Relaxed point defects in Ti2GeMn3 (P63/mmc)

Each is one defect in a periodic cell, named by the atoms that it adds and removes. Nearby atoms may have rearranged, and its site needn't be the most stable one. Unless it was free, the lattice is the bulk crystal's, which may come from another functional.

One Ti vacancy (Ge8Mn24Ti15, net moment 9.4 μB), relaxed in r2SCAN:
47
Lattice="-5.0148 0 8.1163 -5.0148 0 -8.1163 5.0148 -8.3484 0" pbc="T T T"
Mn -1.207 -7.608 -6.067
Mn -2.463 -5.587 -6.08
Mn -3.777 -3.434 -6.082
Mn -4.973 -1.433 -6.077
Ti -0.04 -5.472 -4.471
Ti -2.467 -1.406 -4.487
Ge 0.103 -8.31 -4.073
Ge -2.495 -4.162 -4.043
Ti -2.48 -6.968 -3.545
Ti -4.996 -2.794 -3.533
Mn -6.267 -0.747 -2.054
Mn 0.032 -6.903 -2.019
Mn -3.781 -4.906 -2.03
Mn -1.213 -4.915 -2.017
Mn 1.228 -4.912 -2.015
Mn -2.478 -2.719 -2.015
Mn -3.702 -0.735 -2.009
Mn -1.253 -0.748 -1.99
Ti -2.443 -6.973 -0.598
Ti 2.528 -6.977 -0.489
Ti -5 -2.833 -0.502
Ti 0.02 -2.809 -0.506
Ge -7.512 -4.158 -0.009
Ge -2.505 -4.17 0.005
Ge -9.956 -0.001 0.04
Ge -5.019 0 0.002
Mn -5.024 -5.472 0.45
Ti -7.49 -1.406 0.439
Ti -0.011 -5.565 0.54
Ti -2.504 -1.371 0.518
Mn -1.397 -7.628 2.035
Mn 1.287 -7.582 2.032
Mn -2.72 -5.712 2.012
Mn -6.228 -3.403 2.031
Mn -3.815 -3.387 2.026
Mn -1.23 -3.435 2.037
Mn -5.03 -1.416 2.04
Ti -0.008 -5.554 3.542
Ti -2.507 -1.366 3.548
Ge -2.532 -4.193 4.046
Ge -0.002 -8.322 4.077
Ti -5.004 -2.778 4.616
Ti -2.455 -6.978 4.669
Mn 0.023 -6.904 6.137
Mn -1.221 -4.899 6.072
Mn -2.494 -2.721 6.075
Mn -3.706 -0.733 6.095

One Mn vacancy (Ge8Mn23Ti16, net moment 9.8 μB), relaxed in r2SCAN:
47
Lattice="-5.0148 0 8.1163 -5.0148 0 -8.1163 5.0148 -8.3484 0" pbc="T T T"
Mn -1.287 -7.602 -6.087
Mn -2.507 -5.614 -6.087
Mn -3.785 -3.424 -6.087
Mn -5.037 -1.457 -6.087
Ti -0.07 -5.553 -4.541
Ti -2.507 -1.379 -4.544
Ge -5.014 -0.007 -4.063
Ge -2.507 -4.173 -4.047
Ti -2.507 -6.995 -3.53
Ti -5.007 -2.819 -3.532
Mn 0 -6.926 -2.029
Mn -3.789 -4.943 -2.021
Mn -1.226 -4.943 -2.021
Mn 1.226 -4.943 -2.038
Mn -2.507 -2.752 -2.012
Mn -6.296 -0.769 -2.03
Mn -3.733 -0.769 -2.028
Mn -1.282 -0.769 -2.028
Ti -2.507 -6.994 -0.534
Ti 2.507 -6.995 -0.528
Ti -5.023 -2.819 -0.526
Ti 0.008 -2.819 -0.526
Ge -2.507 -4.212 0.02
Ge -5.015 -0.007 0.004
Ge 0.001 -0.007 0.004
Ti -5.084 -5.553 0.482
Ti 0.07 -5.553 0.482
Ti -7.522 -1.379 0.486
Ti -2.507 -1.386 0.502
Mn 1.287 -7.602 2.029
Mn -3.722 -7.425 2.029
Mn -1.293 -7.425 2.029
Mn -3.791 -3.55 2.029
Mn -1.224 -3.55 2.029
Mn -6.245 -3.424 2.029
Mn -4.993 -1.457 2.029
Ti 0.07 -5.553 3.576
Ti -2.507 -1.386 3.557
Ge -2.507 -4.212 4.038
Ge -5.015 -0.007 4.054
Ti -2.507 -6.994 4.592
Ti -5.023 -2.819 4.584
Mn 0 -6.926 6.087
Mn -1.226 -4.943 6.079
Mn -2.507 -2.752 6.07
Mn -3.733 -0.769 6.087
Ge -2.507 -4.173 8.105

One Ge vacancy (Ge7Mn24Ti16, net moment 7.4 μB), relaxed in r2SCAN:
47
Lattice="-5.0148 0 8.1163 -5.0148 0 -8.1163 5.0148 -8.3484 0" pbc="T T T"
Mn -1.273 -7.646 -6.278
Mn -5.015 -1.368 -6.228
Mn -2.512 -5.616 -6.089
Mn -3.789 -3.396 -6.099
Ti 0 -5.537 -4.59
Ti -2.515 -1.369 -4.583
Ge 0 -8.326 -4.125
Ge -2.505 -4.174 -4.058
Ti -5.015 -2.789 -3.572
Ti -2.515 -6.98 -3.533
Mn 0 -6.914 -2.062
Mn -6.291 -0.753 -2.058
Mn -3.739 -0.753 -2.058
Mn -3.789 -4.952 -2.018
Mn -1.22 -4.928 -2.037
Mn 1.22 -4.928 -2.037
Mn -2.512 -2.732 -2.027
Mn -1.273 -0.703 -1.839
Ti -2.398 -6.953 -0.513
Ti 2.398 -6.953 -0.513
Ti 0 -2.878 -0.547
Ti -5.015 -2.812 -0.536
Ge -2.507 -4.174 0
Ge 2.507 -4.174 0
Ge -5.015 0 0
Ti -5.015 -5.471 0.547
Ti 0 -5.536 0.536
Ti -7.413 -1.395 0.513
Ti -2.617 -1.395 0.513
Mn -3.741 -7.646 1.839
Mn -2.502 -5.616 2.027
Mn -6.235 -3.42 2.037
Mn -3.795 -3.42 2.037
Mn -1.226 -3.396 2.018
Mn -1.276 -7.596 2.058
Mn 1.276 -7.596 2.058
Mn -5.015 -1.434 2.062
Ti -2.499 -1.369 3.533
Ti 0 -5.559 3.572
Ge -2.51 -4.174 4.058
Ge -5.015 -0.022 4.125
Ti -2.499 -6.98 4.583
Ti -5.015 -2.811 4.59
Mn -1.226 -4.952 6.099
Mn -2.502 -2.732 6.089
Mn 0 -6.98 6.228
Mn -3.741 -0.703 6.278
